Relaxed structures from a DFT study of an O vacancy holding one H in amorphous In-Zn oxide (In:Zn = 1:1)

They can include metastable forms and reference structures, such as a clean host or a free molecule. Learned potentials proposed many of the starting structures, and made any amorphous part.

A periodic cell (HIn36O89Zn36, charge +1), relaxed in r2SCAN:
162
Lattice="12.6765 0 0 0 12.6765 0 0 0 12.6765" pbc="T T T"
O 12.617 1.524 0.115
O 11.923 4.962 0.084
O 11.533 9.192 0.112
Zn 12.531 10.924 0.077
Zn 1.792 1.825 0.502
O 8.618 5.049 0.561
Zn 7.033 10.28 0.787
O 0.894 7.467 0.863
In 1.113 5.33 0.978
O 5.652 6.623 1.009
In 4.378 4.946 1.162
Zn 10.394 5.035 1.313
Zn 7.632 6.483 1.389
O 3.457 9.836 1.433
O 9.665 0.407 1.628
Zn 11.616 1.003 1.671
Zn 11.91 8.091 1.724
Zn 2.406 8.224 1.747
O 8.871 9.721 1.727
O 4.956 1.198 1.818
O 12.256 11.723 1.816
In 4.024 11.901 1.8
O 2.365 0.524 1.893
O 7.532 2.418 1.944
O 1.751 3.332 1.872
O 10.947 3.203 1.96
O 10.407 6.839 2.121
O 6.172 11.324 2.121
Zn 6.8 0.595 2.265
O 3.331 6.517 2.5
In 10.308 11.154 2.451
Zn 9.406 2.217 2.607
Zn 3.374 2.321 2.68
Zn 5.186 7.41 2.674
O 0.362 5.66 2.92
O 4.757 3.88 2.955
Zn 1.02 12.489 2.979
O 7.494 7.013 3.247
O 11.222 9.286 3.187
In 0.097 3.45 3.283
In 9.229 8.323 3.307
Zn 6.761 3.448 3.397
O 12.426 1.367 3.551
O 1.692 8.579 3.578
Zn 11.263 6.132 3.745
O 5.04 8.787 3.913
Zn 3.243 9.698 3.895
In 6.367 10.523 4.075
O 3.961 11.562 4.051
O 6.79 0.084 4.242
In 1.973 6.391 4.178
Zn 0.153 9.661 4.202
O 8.585 2.664 4.346
O 10.213 12.013 4.365
O 3.376 1.89 4.564
O 11.336 4.396 4.555
O 8.264 9.728 4.637
O 0.836 11.47 4.604
Zn 4.535 4.597 4.807
In 4.928 0.678 4.938
O 1.396 4.19 4.933
O 6.493 4.593 4.936
O 9.906 7.016 4.944
In 7.895 6.17 5.165
In 11.876 0.317 5.321
O 3.739 6.245 5.546
In 8.118 1.037 5.601
O 0.616 6.833 5.734
In 9.983 3.51 5.776
In 9.582 10.817 5.939
In 4.745 8.206 6
O 2.979 9.482 5.954
In 2.464 11.598 6.019
In 2.139 2.702 6.098
Zn 12.659 5.062 6.072
O 12.31 9.286 6.062
O 5.946 10.075 6.098
O 1.102 0.889 6.253
O 10.186 1.516 6.266
Zn 11.063 7.823 6.29
O 6.332 1.985 6.402
O 6.748 7.387 6.404
Zn 1.407 8.47 6.561
O 8.638 4.818 6.683
O 3.945 3.565 6.759
Zn 7.656 9.065 6.78
O 4.368 12.579 6.829
Zn 6.842 3.909 6.854
O 8.103 12.081 6.938
O 11.06 11.908 7.056
O 11.382 4.251 7.241
O 9.573 9.105 7.165
Zn 12.203 10.462 7.533
In 3.734 5.477 7.714
In 6.074 11.37 7.673
O 1.308 11.357 7.782
In 4.801 1.899 7.886
H 1.811 5.823 7.99
O 4.48 7.506 8.022
O 1.328 2.975 8.122
O 5.88 5.011 8.147
Zn 9.947 5.494 8.134
O 11.438 6.99 8.069
In 9.851 0.6 8.229
In 1.02 0.73 8.363
O 1.675 8.57 8.548
In 6.555 7.09 8.565
O 8.463 2.122 8.66
Zn 0.637 6.916 8.703
O 6.73 9.465 8.654
O 3.086 1.297 8.945
In 12.122 3.395 8.971
O 8.617 6.763 8.955
O 11.728 1.283 9.152
In 10.17 8.282 9.158
Zn 3.553 8.602 9.277
O 11.794 9.921 9.367
O 6.03 12.211 9.549
In 1.245 10.36 9.726
Zn 7.178 1.165 9.849
O 5.519 2.352 9.778
O 3.569 4.842 9.818
O 10.588 4.578 9.852
O 3.43 10.515 9.926
O 9.012 12.378 9.939
In 2.423 3.121 10.141
Zn 9.261 3.146 10.052
Zn 10.453 11.042 10.225
In 5.701 4.405 10.28
O 1.254 12.484 10.309
O 9.136 9.572 10.384
In 7.223 10.581 10.444
In 3.438 12.598 10.454
O 6.276 6.467 10.568
O 7.788 4.217 10.732
O 0.735 6.707 10.655
O 0.466 3.342 10.779
Zn 12.345 0.703 11.047
Zn 11.682 5.8 11.029
Zn 2.702 6.287 11.019
In 8.457 6.184 11.098
O 10.34 7.207 11.112
O 3.72 7.927 11.159
O 3.113 1.873 11.719
O 11.159 11.993 11.745
O 9.775 2.373 11.848
Zn 0.387 8.249 11.81
O 1.349 9.981 11.815
O 7.166 1.286 11.912
Zn 5.749 7.684 11.961
O 5.88 9.637 11.959
In 3.704 9.912 12.004
In 9.215 0.295 12.137
O 8.221 11.137 12.243
Zn 11.597 3.102 12.31
O 4.285 12.095 12.288
In 5.11 1.601 12.404
In 9.522 8.978 12.394
O 5.564 3.721 12.469
O 2.794 5.084 12.517
O 7.906 7.692 12.538
In 7.777 3.235 12.646

A periodic cell (HIn36O89Zn36, charge +1), relaxed in HSE06:
162
Lattice="12.6765 0 0 0 12.6765 0 0 0 12.6765" pbc="T T T"
O 12.618 1.523 0.108
O 11.929 4.963 0.093
O 11.521 9.174 0.102
Zn 12.519 10.911 0.067
Zn 1.787 1.831 0.516
O 8.603 5.031 0.58
Zn 7.043 10.309 0.779
O 0.895 7.464 0.882
In 1.107 5.333 1.001
O 5.649 6.633 1.016
In 4.393 4.957 1.14
Zn 10.386 5.028 1.312
Zn 7.632 6.484 1.39
O 3.457 9.843 1.404
O 9.681 0.391 1.622
Zn 11.624 0.986 1.664
Zn 11.893 8.079 1.716
O 8.898 9.719 1.709
O 4.952 1.194 1.777
Zn 2.4 8.237 1.765
O 12.269 11.707 1.815
In 4.026 11.9 1.789
O 2.377 0.523 1.901
O 7.538 2.411 1.938
O 1.74 3.333 1.881
O 10.952 3.197 1.97
O 10.406 6.826 2.138
O 6.172 11.318 2.133
Zn 6.775 0.602 2.276
In 10.329 11.143 2.441
O 3.334 6.523 2.526
Zn 9.407 2.2 2.605
Zn 3.384 2.318 2.681
Zn 5.164 7.423 2.676
O 4.775 3.895 2.914
O 0.37 5.655 2.938
Zn 1.022 12.489 2.982
O 11.227 9.276 3.183
In 0.092 3.443 3.289
O 7.523 7.019 3.252
In 9.236 8.332 3.307
Zn 6.779 3.449 3.392
O 12.428 1.363 3.557
O 1.707 8.59 3.597
Zn 11.257 6.128 3.761
O 5.048 8.794 3.928
Zn 3.253 9.711 3.927
O 3.966 11.572 4.037
In 6.369 10.53 4.08
In 1.967 6.405 4.182
Zn 0.149 9.668 4.208
O 6.769 0.102 4.256
O 8.577 2.659 4.351
O 10.273 11.972 4.352
O 3.421 1.926 4.572
O 11.329 4.385 4.556
O 8.268 9.749 4.617
O 0.86 11.47 4.613
Zn 4.556 4.677 4.72
O 1.388 4.159 4.935
O 6.498 4.612 4.919
O 9.901 7.032 4.949
In 4.908 0.657 4.957
In 7.902 6.182 5.165
In 11.887 0.312 5.316
O 3.743 6.243 5.544
In 8.079 1.07 5.626
O 0.642 6.816 5.746
In 9.985 3.504 5.775
In 9.564 10.847 5.924
In 4.757 8.21 6.007
O 2.997 9.492 5.975
In 2.156 2.697 6.098
Zn 12.669 5.044 6.067
O 12.33 9.279 6.071
O 5.954 10.08 6.097
In 2.449 11.589 6.05
O 10.168 1.511 6.246
O 1.119 0.885 6.253
Zn 11.048 7.85 6.3
O 6.314 1.99 6.431
O 6.754 7.389 6.403
Zn 1.419 8.467 6.562
O 8.638 4.815 6.659
O 3.922 3.536 6.839
Zn 6.818 3.925 6.838
Zn 7.663 9.063 6.787
O 4.357 12.566 6.838
O 8.094 12.089 6.91
O 11.053 11.921 7.04
O 11.382 4.243 7.238
O 9.578 9.143 7.16
Zn 12.177 10.467 7.53
In 3.738 5.466 7.718
In 6.09 11.363 7.666
O 1.288 11.363 7.792
In 4.783 1.881 7.91
H 1.837 5.819 7.998
O 4.478 7.504 8.012
O 1.323 2.953 8.118
O 5.874 5.022 8.149
Zn 9.946 5.49 8.13
O 11.418 7.001 8.07
In 9.866 0.616 8.219
In 1.014 0.733 8.358
In 6.546 7.088 8.561
O 1.671 8.574 8.551
O 8.488 2.123 8.665
Zn 0.616 6.938 8.717
O 6.734 9.448 8.65
O 8.606 6.768 8.946
O 3.076 1.274 8.974
In 12.129 3.395 8.962
O 11.733 1.295 9.134
In 10.152 8.281 9.157
Zn 3.546 8.605 9.273
O 11.786 9.912 9.362
O 6.108 12.184 9.523
In 1.229 10.351 9.719
Zn 7.196 1.157 9.84
O 5.53 2.348 9.772
O 10.601 4.567 9.839
O 3.572 4.822 9.831
O 3.408 10.531 9.938
O 9.063 12.397 9.928
In 2.418 3.112 10.123
Zn 9.266 3.148 10.07
Zn 10.454 11.037 10.232
In 5.708 4.396 10.269
O 1.209 12.474 10.301
O 9.134 9.566 10.392
In 7.222 10.562 10.439
In 3.334 12.602 10.511
O 6.274 6.46 10.556
O 7.79 4.226 10.742
O 0.73 6.702 10.659
O 0.473 3.341 10.76
Zn 12.315 0.713 11.039
Zn 11.674 5.791 11.034
Zn 2.701 6.277 11.023
In 8.441 6.187 11.084
O 10.318 7.19 11.099
O 3.72 7.929 11.15
O 3.108 1.879 11.718
Zn 0.402 8.242 11.826
O 1.341 9.977 11.796
O 11.154 11.992 11.753
O 7.164 1.299 11.907
O 9.772 2.367 11.861
Zn 5.753 7.68 11.954
O 5.887 9.636 11.95
In 3.717 9.908 11.989
In 9.218 0.294 12.131
O 8.21 11.156 12.218
Zn 11.597 3.102 12.331
O 4.27 12.094 12.28
In 5.112 1.605 12.377
In 9.521 8.956 12.386
O 5.559 3.72 12.452
O 7.912 7.678 12.528
In 7.769 3.233 12.645
O 2.789 5.119 12.555

A periodic cell (HIn36O89Zn36, charge -1), relaxed in r2SCAN:
162
Lattice="12.6765 0 0 0 12.6765 0 0 0 12.6765" pbc="T T T"
O 12.675 1.528 0.025
O 11.479 9.217 0.136
Zn 12.526 10.942 0.09
In 7.839 3.179 0.189
O 11.715 4.97 0.214
Zn 1.834 1.798 0.522
O 0.863 7.451 0.766
Zn 7.058 10.331 0.833
In 1.028 5.293 0.863
O 5.661 6.61 0.957
In 4.298 4.99 1.148
Zn 7.608 6.379 1.414
O 3.423 9.898 1.388
O 9.728 0.318 1.607
Zn 11.691 0.977 1.639
Zn 2.374 8.274 1.597
O 8.356 4.637 1.653
Zn 11.893 8.04 1.704
O 8.867 9.691 1.676
O 4.892 1.218 1.751
O 1.785 3.353 1.847
Zn 10.35 4.887 1.849
O 12.276 11.721 1.836
In 3.986 11.933 1.803
O 2.325 0.512 1.912
O 10.987 2.932 1.865
O 7.534 2.174 2.043
O 6.125 11.321 2.148
O 3.332 6.61 2.333
O 10.471 6.826 2.253
Zn 6.664 0.539 2.369
In 10.305 11.139 2.494
Zn 5.224 7.434 2.63
Zn 9.423 2.036 2.669
Zn 3.465 2.374 2.676
O 0.451 5.63 2.842
O 4.787 3.974 2.936
Zn 1.019 12.505 3.043
Zn 6.956 3.638 3.21
O 7.423 7.106 3.246
O 11.218 9.301 3.172
In 0.111 3.469 3.292
In 9.223 8.317 3.279
O 1.655 8.627 3.445
O 12.463 1.384 3.617
Zn 3.23 9.699 3.809
O 5.017 8.807 3.871
O 11.011 4.463 4.019
Zn 11.54 6.332 4.001
In 1.991 6.469 4.026
O 3.926 11.556 4.037
In 6.321 10.533 4.125
Zn 0.137 9.667 4.186
O 6.698 0.078 4.354
O 8.651 2.623 4.386
O 10.207 12.07 4.388
O 8.306 9.868 4.461
O 3.396 1.915 4.558
O 0.798 11.463 4.638
Zn 4.6 4.643 4.838
O 6.577 4.567 4.901
O 1.226 4.182 5.003
O 9.858 7.1 4.968
In 7.933 6.178 5.098
In 4.888 0.717 5.168
O 3.675 6.346 5.329
In 11.868 0.333 5.376
O 0.366 6.896 5.394
In 8.083 1.087 5.645
In 10.195 3.557 5.631
O 2.917 9.379 5.881
In 9.445 10.863 5.929
In 4.722 8.168 5.951
In 2.458 11.496 5.997
In 2.146 2.711 6.061
O 12.273 9.334 6.074
O 5.998 9.974 6.133
O 1.11 0.904 6.257
O 10.243 1.597 6.329
Zn 10.959 7.942 6.282
O 6.741 7.312 6.396
O 6.223 1.959 6.544
Zn 0.493 5.294 6.538
Zn 1.316 8.442 6.502
O 3.87 3.847 6.608
O 8.785 4.811 6.568
Zn 7.121 3.765 6.721
O 4.254 12.308 6.821
O 8.035 12.143 6.966
O 11.544 4.338 7.094
Zn 7.564 8.979 7.083
O 10.962 11.903 7.072
O 9.489 9.165 7.186
Zn 12.168 10.519 7.546
In 3.009 5.578 7.704
In 5.988 11.396 7.674
O 1.277 11.363 7.763
O 4.444 7.324 7.93
Zn 9.991 5.517 8.011
O 11.387 7.041 8.007
In 4.834 2.694 8.151
O 1.357 2.976 8.151
In 9.887 0.665 8.264
O 6.259 4.501 8.292
In 1.176 0.772 8.354
In 6.422 6.603 8.372
O 1.649 8.577 8.489
O 8.475 2.159 8.733
Zn 0.562 6.97 8.742
O 6.641 9.614 8.707
O 3.261 1.381 8.841
O 8.54 6.79 8.801
In 12.113 3.412 8.904
In 10.169 8.323 9.129
O 11.799 1.3 9.152
Zn 3.546 8.418 9.299
O 3.843 4.302 9.418
O 11.787 9.927 9.374
H 2.763 6.489 9.495
O 5.96 12.226 9.609
O 10.535 4.588 9.724
In 1.307 10.397 9.692
Zn 7.223 1.12 9.896
O 3.481 10.449 9.854
O 9.003 12.395 9.94
O 5.609 2.263 10.094
Zn 9.213 3.205 10.14
Zn 10.429 11.04 10.227
In 3.747 12.585 10.204
In 2.354 3.177 10.275
O 1.415 12.528 10.256
O 9.1 9.555 10.384
In 5.766 4.345 10.512
O 6.204 6.445 10.476
In 7.19 10.601 10.473
O 0.517 6.768 10.672
O 0.394 3.616 10.759
In 8.409 6.333 10.877
Zn 12.442 0.654 11
O 10.319 7.217 11.026
O 7.896 4.34 11.085
Zn 11.584 5.695 11.082
Zn 2.53 6.481 11.081
O 3.745 8.008 11.302
O 3.115 1.931 11.75
O 11.19 12.006 11.706
Zn 0.245 8.323 11.765
O 1.302 10.006 11.771
O 9.757 2.385 11.886
Zn 5.701 7.668 11.942
O 7.239 1.273 11.999
O 5.944 9.617 12.007
In 3.745 10.008 11.974
In 9.236 0.291 12.164
O 8.238 11.131 12.237
O 4.29 12.124 12.204
In 5.134 1.603 12.337
Zn 11.531 3.085 12.446
O 2.747 5.086 12.369
In 9.479 8.961 12.394
O 5.584 3.735 12.594
O 7.978 7.507 12.556

A periodic cell (HIn36O89Zn36, charge -1), relaxed in HSE06:
162
Lattice="12.6765 0 0 0 12.6765 0 0 0 12.6765" pbc="T T T"
O 12.667 1.529 0.028
O 11.458 9.207 0.128
Zn 12.501 10.938 0.075
In 7.824 3.18 0.185
O 11.738 4.96 0.217
Zn 1.828 1.803 0.524
O 0.858 7.453 0.782
Zn 7.067 10.355 0.827
In 1.028 5.297 0.893
O 5.665 6.619 0.968
In 4.311 5.006 1.148
Zn 7.609 6.386 1.425
O 3.423 9.923 1.351
O 9.729 0.306 1.605
Zn 11.685 0.967 1.639
O 8.351 4.634 1.637
Zn 2.373 8.299 1.591
O 4.887 1.211 1.732
Zn 11.881 8.041 1.7
O 8.885 9.69 1.665
O 12.275 11.71 1.83
In 3.986 11.936 1.796
O 2.332 0.51 1.913
O 10.98 2.933 1.883
O 1.763 3.343 1.861
Zn 10.345 4.885 1.853
O 7.531 2.177 2.039
O 6.125 11.316 2.158
O 3.334 6.634 2.326
O 10.476 6.818 2.269
Zn 6.645 0.547 2.381
In 10.316 11.132 2.489
Zn 5.202 7.439 2.639
Zn 9.412 2.028 2.672
Zn 3.461 2.37 2.682
O 4.779 3.983 2.918
O 0.471 5.623 2.866
Zn 1.014 12.504 3.038
Zn 6.956 3.649 3.2
O 11.222 9.298 3.169
In 0.11 3.457 3.304
O 7.454 7.115 3.256
In 9.237 8.325 3.282
O 1.669 8.651 3.445
O 12.455 1.375 3.62
Zn 3.243 9.712 3.834
O 5.03 8.82 3.878
O 11.022 4.443 4.043
Zn 11.539 6.315 4.012
In 1.998 6.517 4.011
O 3.921 11.571 4.026
In 6.337 10.531 4.126
Zn 0.134 9.672 4.195
O 6.683 0.081 4.363
O 8.639 2.612 4.4
O 10.25 12.031 4.385
O 8.316 9.881 4.453
O 3.428 1.93 4.573
O 0.816 11.461 4.641
Zn 4.594 4.65 4.832
O 6.58 4.596 4.884
O 1.205 4.124 5.014
O 9.86 7.112 4.972
In 7.941 6.196 5.104
In 4.87 0.683 5.169
O 3.686 6.367 5.282
In 11.872 0.327 5.373
O 0.387 6.89 5.391
In 10.187 3.546 5.641
In 8.049 1.103 5.662
O 2.928 9.38 5.892
In 9.437 10.88 5.925
In 4.728 8.165 5.95
In 2.444 11.482 6.017
In 2.158 2.692 6.064
O 12.292 9.325 6.083
O 6.003 9.971 6.127
O 1.12 0.887 6.256
O 10.234 1.588 6.316
Zn 10.955 7.957 6.294
O 6.746 7.309 6.406
O 6.209 1.969 6.542
Zn 0.483 5.265 6.501
Zn 1.328 8.431 6.515
O 3.861 3.857 6.619
O 8.786 4.814 6.555
Zn 7.098 3.793 6.693
O 4.25 12.279 6.814
O 8.019 12.144 6.94
O 11.536 4.326 7.105
Zn 7.567 8.977 7.092
O 10.956 11.911 7.066
O 9.492 9.188 7.186
Zn 12.151 10.517 7.548
In 2.993 5.567 7.732
In 5.993 11.389 7.664
O 1.266 11.359 7.771
O 4.444 7.312 7.916
Zn 9.995 5.509 8.019
O 11.373 7.048 8.017
In 4.836 2.706 8.146
O 1.362 2.946 8.13
In 9.901 0.676 8.261
In 1.171 0.764 8.346
O 6.253 4.502 8.286
In 6.411 6.588 8.368
O 1.643 8.581 8.504
O 8.497 2.151 8.746
O 6.656 9.638 8.705
O 3.272 1.376 8.842
O 8.526 6.791 8.802
Zn 0.543 6.99 8.77
In 12.134 3.411 8.899
O 11.803 1.308 9.136
In 10.154 8.323 9.132
Zn 3.527 8.388 9.306
O 3.836 4.294 9.424
O 11.776 9.92 9.373
H 2.808 6.5 9.521
O 5.963 12.222 9.59
O 10.556 4.571 9.726
In 1.304 10.405 9.693
Zn 7.223 1.119 9.889
O 3.471 10.456 9.859
O 9.016 12.395 9.922
O 5.612 2.272 10.074
In 2.37 3.121 10.238
Zn 9.22 3.208 10.155
Zn 10.421 11.033 10.236
O 1.417 12.54 10.24
In 3.758 12.573 10.183
O 9.095 9.545 10.399
In 5.768 4.338 10.507
O 6.198 6.433 10.467
In 7.195 10.608 10.468
O 0.435 3.585 10.727
O 0.518 6.762 10.688
In 8.394 6.331 10.868
Zn 12.444 0.667 10.993
O 10.3 7.202 11.013
O 7.895 4.345 11.088
Zn 11.58 5.693 11.09
Zn 2.526 6.482 11.113
O 3.748 8.023 11.315
O 11.183 12.023 11.698
O 3.123 1.948 11.759
Zn 0.247 8.323 11.777
O 1.278 10.009 11.752
O 9.741 2.381 11.905
Zn 5.7 7.667 11.94
O 7.228 1.287 11.993
O 5.96 9.621 11.995
In 3.775 10.02 11.958
In 9.232 0.296 12.161
O 8.229 11.155 12.22
O 4.296 12.136 12.177
In 5.129 1.609 12.329
O 2.747 5.117 12.425
In 9.472 8.938 12.391
Zn 11.512 3.076 12.486
O 7.984 7.492 12.548
O 5.58 3.74 12.582
